Relaxed structures from a DFT study of randomly placed Hf vacancies in HfN (Fm-3m); 12.0 per 100 lattice sites, or 24% of the Hf sites

They can include metastable forms, forms that only their symmetry keeps from distorting, and reference structures, such as a clean host or a free molecule. Many lattices were held, and may come from another functional. Learned potentials proposed many of the starting structures, and made any amorphous part.

A periodic cell (79 Hf and 104 N atoms), relaxed in PBEsol with the lattice free:
183
Lattice="6.7252 -9.0031 6.7239 -11.1888 -6.7059 0.0419 4.5345 -6.7346 -11.234" pbc="T T T"
N 0.084 -9.232 -10.982
N 0.068 -11.408 -9.103
N -4.412 -11.201 -9.143
N 2.23 -9.213 -9.053
Hf -0.122 -13.537 -8.976
N -6.541 -13.434 -8.954
N -2.168 -9.031 -8.963
Hf -4.334 -13.477 -8.949
Hf -2.147 -11.193 -8.902
Hf 4.581 -9.011 -8.867
N -2.199 -13.371 -8.843
Hf 2.21 -11.238 -8.801
Hf 0.179 -8.944 -8.782
N -4.508 -15.561 -8.712
N -2.216 -15.515 -6.986
N 2.231 -6.477 -6.962
N -2.123 -11.152 -6.916
N 0.007 -13.653 -6.757
N 4.632 -13.448 -6.83
N -6.883 -11.204 -6.771
Hf 4.204 -6.709 -6.81
N 0.246 -17.927 -6.681
N 2.412 -15.714 -6.729
N -4.359 -13.486 -6.685
Hf 2.279 -13.52 -6.721
N 2.432 -11.46 -6.727
N -4.46 -8.992 -6.713
N 4.608 -8.975 -6.696
Hf -0.036 -6.671 -6.669
Hf -0.3 -15.81 -6.642
Hf -2.221 -13.157 -6.631
Hf 4.622 -11.245 -6.58
N 6.652 -11.237 -6.559
Hf -2.222 -8.981 -6.623
N -0.065 -8.834 -6.621
Hf -4.186 -15.898 -6.482
Hf 4.81 -15.613 -6.526
Hf 7.027 -13.262 -6.414
N 2.071 -13.477 -4.689
N -6.71 -8.965 -4.713
Hf 2.51 -20.24 -4.556
N -1.995 -17.667 -4.605
N 9.157 -15.963 -4.618
Hf -4.446 -13.26 -4.638
Hf 2.262 -11.318 -4.579
Hf 0.129 -9.058 -4.611
Hf -4.431 -9.003 -4.605
Hf 4.356 -8.896 -4.584
N 4.511 -6.657 -4.583
N 0.171 -20.159 -4.47
N 2.426 -17.944 -4.493
Hf 4.768 -17.892 -4.479
N 4.474 -15.802 -4.5
N 0.186 -15.657 -4.455
Hf -0.038 -13.429 -4.55
N -2.277 -13.307 -4.491
Hf -6.814 -11.158 -4.543
N 4.346 -11.024 -4.507
N -2.246 -9.031 -4.459
Hf -0.095 -17.867 -4.417
Hf 2.391 -15.572 -4.428
N -4.655 -15.4 -4.425
N 7.232 -13.542 -4.426
N 0.093 -6.707 -4.436
Hf 0.052 -4.559 -4.436
N 2.223 -4.266 -4.38
N 0.186 -11.23 -4.268
N 2.225 -9.153 -4.324
N -4.633 -6.854 -4.267
N -4.725 -11.117 -4.236
Hf 7.994 -11.926 -3.47
Hf 8.062 -14.922 -3.235
N -6.753 -6.796 -2.486
Hf 0.098 -20.213 -2.353
N 2.276 -15.828 -2.385
Hf -4.408 -15.672 -2.413
N -0.172 -13.458 -2.426
Hf -2.264 -13.367 -2.387
N 9.088 -13.331 -2.353
Hf 4.545 -11.537 -2.432
N -6.768 -11.319 -2.365
Hf -2.16 -9.004 -2.401
N -8.963 -8.877 -2.384
Hf 0.104 -6.751 -2.381
N 4.637 -13.418 -2.265
Hf 2.305 -9.016 -2.25
N 4.498 -8.865 -2.274
Hf 4.366 -6.673 -2.311
N 0.253 -17.97 -2.249
Hf 2.393 -17.919 -2.157
N -4.516 -13.332 -2.191
Hf 0.129 -11.393 -2.216
N 2.295 -11.185 -2.214
Hf -4.7 -11.092 -2.182
N 6.617 -10.997 -2.184
N -4.269 -9.022 -2.155
N 0.082 -9.006 -2.212
Hf -4.786 -6.872 -2.174
N -4.251 -4.857 -2.154
N 0.073 -4.655 -2.196
Hf -2.228 -4.536 -2.203
N 6.659 -15.92 -2.142
Hf 0.207 -15.511 -2.131
N -2.315 -15.433 -2.095
Hf 4.519 -15.363 -2.139
N 2.285 -6.83 -2.092
Hf 2.353 -4.142 -2.126
N -2.108 -11.199 -2.011
N -2.027 -6.857 -2.036
Hf 8.891 -13.466 -0.262
N 4.687 -15.911 -0.202
Hf 0.052 -17.961 -0.11
N -0.189 -15.876 -0.089
Hf -2.249 -15.681 -0.082
Hf 2.382 -11.605 -0.06
Hf 6.664 -11.387 -0.094
Hf -4.638 -4.582 -0.099
N 2.088 -4.578 -0.128
N 4.527 -11.124 -0.018
N 2.308 -8.959 0.02
Hf 4.499 -9.028 -0.021
Hf -2.164 -6.79 0.031
N 4.493 -6.84 -0.017
N -9.055 -6.58 0.039
Hf 2.323 -6.558 0.03
N -2.183 -4.574 0.021
Hf 0.105 -4.314 0.025
Hf -2.353 -2.3 -0.002
Hf 0.046 -0.164 -0.03
N -2.305 -17.882 0.072
N -4.495 -15.634 0.051
Hf -4.521 -13.364 0.073
N -2.38 -13.441 0.121
Hf -2.059 -11.327 0.074
N -4.251 -11.223 0.094
N 0.113 -11.121 0.061
Hf -4.585 -9.026 0.092
N -2.063 -9.008 0.131
Hf 0.158 -9.023 0.057
N -4.294 -6.819 0.084
N 0.084 -6.754 0.096
N -6.672 -4.292 0.082
N 2.268 -13.491 0.216
N 6.854 -13.449 0.212
N -6.485 -8.908 0.236
N -0.164 -2.265 0.25
Hf 2.493 -13.795 2.11
N 2.341 -11.262 2.138
N 6.712 -11.162 2.093
Hf -7.036 -9.31 2.085
Hf 0.073 -15.691 2.156
N 2.296 -6.829 2.199
Hf -2.25 -17.903 2.281
N -2.249 -15.656 2.315
N -4.474 -13.451 2.305
N 0.037 -13.497 2.305
N -6.474 -11.271 2.293
Hf -4.475 -11.214 2.346
N -2.068 -11.248 2.341
Hf 2.315 -9.054 2.274
N 4.52 -9.053 2.256
N -4.357 -9.038 2.337
Hf -2.096 -9.021 2.331
N 0.11 -8.97 2.288
N -2.193 -6.818 2.287
Hf 0.208 -6.604 2.307
Hf 4.412 -6.532 2.269
N -0.122 -4.499 2.275
Hf -4.48 -15.709 2.426
Hf -2.065 -13.495 2.394
Hf 4.531 -11.322 2.386
N 4.592 -13.354 2.471
Hf 0.263 -11.456 2.472
N 4.512 -6.921 4.301
N 2.318 -8.738 4.368
N -2.358 -13.408 4.518
N 4.45 -11.3 4.519
N -0.004 -11.001 4.526
N -4.487 -15.565 4.551
Hf -2.106 -11.219 4.616
Hf 4.386 -9.079 4.567
Hf -1.961 -15.932 4.704
Hf -4.608 -13.38 4.664

A periodic cell (79 Hf and 104 N atoms), relaxed in PBEsol with the lattice free:
183
Lattice="-11.2681 -0.0171 -6.667 -4.4795 9.0333 8.8657 4.53 9.0973 -8.9044" pbc="T T T"
N -6.789 9.181 -13.04
N -8.9 4.749 -11.155
Hf -8.857 6.858 -11.186
Hf -6.43 9.099 -11.068
N -0.002 9.105 -11.105
N -6.874 11.306 -11.057
N -6.705 6.845 -10.975
Hf -4.405 6.869 -11.05
N -4.434 8.9 -11.007
N -9.002 13.533 -10.988
Hf -2.47 9.301 -10.809
N -4.614 6.432 -9.106
Hf -9.018 4.529 -8.956
N -6.91 4.454 -8.934
N -9.034 6.809 -8.929
Hf -8.986 8.981 -8.886
N 2.25 9.062 -8.906
N -9.021 11.208 -8.863
Hf -6.737 11.357 -8.875
N -6.787 13.575 -8.947
Hf -6.471 6.741 -8.813
N -6.894 9.024 -8.809
N -2.079 9.165 -8.833
Hf -0.054 9.248 -8.783
Hf -8.96 13.746 -8.788
N -4.773 11.557 -8.687
N -11.119 6.783 -6.862
Hf -2.03 13.334 -6.89
N -9.017 4.599 -6.845
Hf -2.601 4.872 -6.828
Hf -2.525 8.854 -6.798
Hf 2.551 9.015 -6.77
Hf -9.068 2.275 -6.672
N -6.717 2.293 -6.72
N -11.198 2.469 -6.678
N -4.559 4.297 -6.742
N -2.115 6.827 -6.668
Hf -0.08 6.818 -6.742
N 2.227 6.8 -6.682
N 0.022 8.917 -6.688
N -9.128 8.975 -6.688
N -4.521 9.254 -6.653
N -6.822 11.108 -6.66
N 2.465 11.113 -6.676
Hf -9.013 11.273 -6.676
Hf -4.479 11.297 -6.702
N -9.142 13.316 -6.691
Hf -6.583 4.499 -6.645
Hf -9.042 6.672 -6.591
N -6.826 6.722 -6.633
Hf -6.468 8.948 -6.611
N -4.292 13.689 -6.642
N -2.418 11.328 -6.538
Hf -11.389 4.669 -6.32
N -8.95 2.223 -4.664
Hf 2.235 11.402 -4.667
N -2.092 4.422 -4.558
Hf -0.023 9.073 -4.634
N -11.292 9.205 -4.586
N -2.182 13.622 -4.567
Hf -8.944 13.698 -4.604
N -4.451 2.081 -4.513
N -6.742 4.478 -4.483
Hf -0.074 4.589 -4.542
Hf -6.725 6.596 -4.468
N 0.188 6.839 -4.497
N -8.885 6.948 -4.457
N -6.989 9.202 -4.537
N -2.065 9.258 -4.498
N -8.999 11.279 -4.458
Hf -6.723 11.393 -4.521
Hf -2.238 11.356 -4.484
Hf 0.045 13.631 -4.458
N -4.389 15.85 -4.476
Hf -6.841 15.896 -4.54
Hf -11.009 2.122 -4.427
Hf -6.95 2.306 -4.421
N -11.294 4.222 -4.373
Hf -9.103 9.006 -4.416
N 2.232 9.094 -4.443
N 0.031 11.337 -4.373
N -4.505 11.551 -4.404
N -11.22 13.433 -4.441
N -6.689 13.598 -4.405
Hf -4.52 13.657 -4.446
N -8.763 15.629 -4.362
Hf -11.285 11.283 -4.329
N -5.122 7.514 -3.763
Hf -6.487 8.906 -2.504
Hf -2.345 8.939 -2.456
N -6.619 2.308 -2.369
Hf -11.147 4.414 -2.387
N 0.015 4.583 -2.383
Hf -13.34 6.68 -2.375
Hf -9.139 6.713 -2.373
N -6.697 11.333 -2.361
N -8.938 13.469 -2.404
N -6.686 15.886 -2.361
N -2.223 2.282 -2.277
N -2.267 6.787 -2.321
Hf -0.135 6.774 -2.322
N -8.787 9.027 -2.26
N -0.056 9.002 -2.267
N -11.026 11.509 -2.251
N 0.225 13.364 -2.261
N -2.392 16.111 -2.292
Hf 0.021 2.355 -2.227
Hf -6.841 4.427 -2.199
N -4.501 4.533 -2.231
Hf -2.332 4.634 -2.231
N -6.895 6.667 -2.173
N -2.237 11.195 -2.244
Hf -8.885 11.317 -2.156
Hf -0.011 11.335 -2.233
Hf -4.494 11.382 -2.201
Hf -11.078 13.643 -2.205
N -4.641 13.655 -2.211
Hf -4.515 2.429 -2.149
N -9.027 4.66 -2.078
N -11.222 6.525 -2.118
Hf -4.401 6.646 -2.132
Hf -4.545 15.914 -2.113
N -4.435 9.272 -2.034
Hf -6.833 13.652 -1.922
N -0.11 15.622 -0.26
N -4.259 2.121 -0.183
N -2.035 4.392 -0.229
Hf -11.371 11.177 -0.231
N -13.333 6.728 -0.15
Hf -6.706 6.721 -0.052
Hf -8.964 8.999 -0.133
N -9.22 11.046 -0.085
Hf -2.171 11.409 -0.067
Hf 0.012 13.723 -0.135
Hf -2.022 15.863 -0.123
Hf -9.066 4.424 0.034
N -6.95 4.637 -0.043
N -9.048 6.803 0.008
N -4.649 6.998 -0.018
Hf -13.68 8.791 0.048
N -6.773 8.914 -0.024
Hf -0.138 8.86 0.011
N -11.269 8.979 0.036
Hf -4.407 9.073 0.007
N -2.25 9.201 0.004
N 0.007 11.216 -0.042
N -13.555 11.376 -0.032
N -4.314 11.39 -0.009
Hf -4.464 13.635 -0.031
N -4.306 15.818 -0.046
Hf -11.264 6.749 0.061
N -6.487 13.541 0.058
N -2.172 13.589 0.095
Hf -2.293 2.429 0.198
Hf -4.303 6.545 2.03
N -13.327 9.273 1.962
Hf -8.935 11.334 2.037
Hf -6.727 9.05 2.121
N -2.211 11.382 2.137
Hf -8.952 6.699 2.225
N -6.712 6.827 2.176
N -11.007 6.97 2.21
Hf -11.386 9.039 2.232
N -8.875 9.023 2.18
N -4.481 9.19 2.197
Hf -4.477 11.385 2.181
N -4.376 13.588 2.185
Hf -2.071 13.655 2.242
N -2.346 7.02 2.292
Hf -2.134 9.02 2.338
N -6.736 11.223 2.255
N -4.591 4.604 2.375
N -4.527 6.741 4.279
N -2.403 8.816 4.447
N -11.09 9.04 4.381
N -6.703 8.966 4.401
Hf -4.452 9.04 4.412
N -4.608 11.347 4.362
Hf -6.821 11.443 4.366
Hf -9.021 9.074 4.496
Hf -6.638 6.709 4.574
N -4.51 9.287 6.47
Hf -6.608 9.078 6.773

A periodic cell (79 Hf and 104 N atoms), relaxed in PBEsol with the lattice free:
183
Lattice="-0.0191 -8.9825 8.9222 -4.5251 8.9822 8.9315 -13.5104 -2.2449 -2.2012" pbc="T T T"
N -9.213 -1.975 -0.209
N -13.551 -2.263 0.026
Hf -11.137 -2.204 -0.019
N -2.297 -0.109 0.116
N -11.297 -0.005 0.104
Hf -7.104 -4.333 2.027
N -8.957 0.018 1.996
N -13.565 -4.494 2.216
Hf -11.041 -4.481 2.223
N -11.391 -2.275 2.205
Hf -4.633 -2.283 2.202
N -2.238 -2.253 2.246
N -4.477 -0.178 2.181
N -13.597 -0.087 2.212
Hf -2.401 0.042 2.226
Hf -6.929 0.053 2.186
N -11.424 2.099 2.22
N -2.141 2.145 2.236
Hf -13.479 -2.205 2.258
Hf -10.966 0.059 2.266
N -6.735 2.269 2.297
N -9.075 -4.439 2.441
N -6.644 -2.21 2.401
N -6.795 -4.418 4.307
N -11.36 -0.01 4.32
N -6.633 0.056 4.295
N -13.458 -6.69 4.368
Hf -6.795 -6.628 4.421
N -11.261 -4.492 4.419
N -2.263 -4.509 4.395
N -13.492 -2.248 4.424
Hf -6.887 2.123 4.425
N -13.557 2.209 4.37
N -11.291 4.332 4.439
Hf -8.944 -4.462 4.518
Hf -2.315 -2.302 4.472
N -4.515 -2.224 4.456
Hf -11.054 -2.109 4.463
Hf -6.875 -2.149 4.544
N -15.595 0.015 4.496
N -2.289 -0.029 4.451
Hf -15.719 2.243 4.508
Hf -11.149 2.185 4.549
Hf -2.339 2.209 4.497
Hf -4.473 4.335 4.507
N -6.783 4.471 4.485
Hf -11.198 -6.746 4.589
N -9.036 -6.722 4.577
Hf -13.502 -4.533 4.624
Hf -4.616 -4.506 4.601
Hf -4.586 0.094 4.638
N -4.508 2.218 4.555
N -2.326 4.284 4.551
N -15.735 4.471 4.623
Hf -13.472 -8.87 4.654
N -8.976 -2.329 4.66
Hf -13.443 0.079 4.662
N -9.046 2.429 4.655
N -4.275 -4.252 6.528
N -11.249 -2.355 6.473
N -13.483 4.675 6.48
N -8.862 -8.966 6.628
N -2.123 -2.216 6.575
N -13.728 -9.226 6.717
Hf -6.757 -8.928 6.658
N -6.87 -6.809 6.667
N -11.157 -6.589 6.664
Hf -8.97 -6.63 6.74
N -2.076 -6.494 6.711
N -13.411 -4.342 6.67
N -6.754 -2.228 6.722
N -4.307 -0.164 6.699
N -13.656 -0.143 6.706
Hf -9.062 1.922 6.73
N -15.906 2.251 6.749
N -11.138 2.39 6.686
N -6.958 2.353 6.719
Hf -6.773 4.407 6.678
Hf -11.413 4.493 6.749
N -9.04 4.549 6.747
N -4.495 4.64 6.736
N -6.68 6.594 6.731
N -11.296 6.708 6.736
Hf -9.211 6.706 6.709
N -9.153 -4.466 6.757
Hf -11.305 -4.448 6.846
Hf -13.396 -2.22 6.78
Hf -9.028 -2.112 6.756
Hf -2.263 -0.015 6.8
Hf -15.503 4.445 6.76
N -15.865 6.534 6.764
Hf -4.68 -2.256 6.859
Hf -15.733 0 6.862
Hf -2.316 -4.384 7.007
N -9.139 -0.063 7.049
Hf -13.525 -8.94 8.801
N -4.513 -7.009 8.806
Hf -2.468 -6.8 8.789
N -9.154 -6.705 8.794
Hf -6.46 -6.539 8.76
N -13.565 -2.294 8.753
N -8.864 -2.292 8.835
N -2.355 0.2 8.805
Hf -6.702 2.075 8.795
Hf -6.766 6.779 8.821
Hf -4.609 -8.997 8.877
Hf -8.998 -8.933 8.887
N -6.766 -8.73 8.915
Hf -11.304 -6.777 8.861
N -4.681 -2.039 8.944
N -13.447 1.999 8.868
Hf -11.489 2.19 8.884
N -4.578 2.253 8.931
N -11.154 4.337 8.887
Hf -4.519 4.334 8.934
Hf -9.095 4.446 8.884
N -6.755 4.426 8.92
N -13.576 -6.848 9.012
N -2.41 -4.788 8.962
N -11.277 -4.651 8.953
Hf -13.82 -4.286 9.005
Hf -6.769 -2.318 8.983
Hf -13.38 -0.2 9.021
Hf -4.416 0.067 9.01
N -15.539 0.207 8.963
N -8.997 2.218 8.953
Hf -15.376 2.264 8.979
N -15.873 4.498 8.961
N -8.868 6.634 8.955
N -4.57 6.707 8.953
N -6.941 -4.472 9.145
Hf -9.032 -4.446 9.057
Hf -9.219 -0.231 9.051
N -6.797 0.009 9.099
N -11.283 0.12 9.265
Hf -2.392 -4.541 10.961
Hf -15.657 -0.056 11.047
Hf -13.543 -6.703 11.138
N -13.396 -4.637 11.127
Hf -11.263 -4.243 11.091
N -2.272 -2.523 11.11
Hf -4.308 -2.213 11.122
Hf -9.145 2.217 11.129
N -15.914 2.297 11.109
Hf -6.781 4.327 11.129
N -8.978 4.515 11.109
N -4.647 4.621 11.141
Hf -4.522 6.714 11.141
Hf -6.712 -4.617 11.191
N -9.06 -4.464 11.194
N -6.637 -2.239 11.215
N -13.538 -0.116 11.224
N -4.679 -0.104 11.193
Hf -6.799 -0.015 11.176
N -6.94 2.251 11.182
N -11.197 2.501 11.19
N -11.252 -2.337 11.293
N -16.018 -2.019 11.344
Hf -11.334 -0.431 11.314
N -9.072 0.109 11.291
N -4.529 -4.319 11.396
Hf -13.498 -4.252 13.208
Hf -9.138 -4.4 13.255
Hf -15.773 -2.168 13.348
Hf -13.552 0.012 13.338
N -6.847 0.04 13.342
N -15.761 0.071 13.299
Hf -4.481 0.093 13.289
N -9.062 2.275 13.334
Hf -4.507 4.396 13.307
Hf -6.803 -2.192 13.361
N -11.291 0.153 13.409
N -13.724 -2.174 13.511
N -4.637 -2.14 13.451
Hf -9.053 -0.023 13.492
N -8.857 -2.201 13.597
Hf -6.859 2.229 13.594
N -4.613 2.276 13.556
Hf -4.51 -2.19 15.514
Hf -18.012 -2.271 15.592
Hf -13.413 -2.163 15.645
N -9.22 -0.209 15.641
N -4.434 0.01 15.678
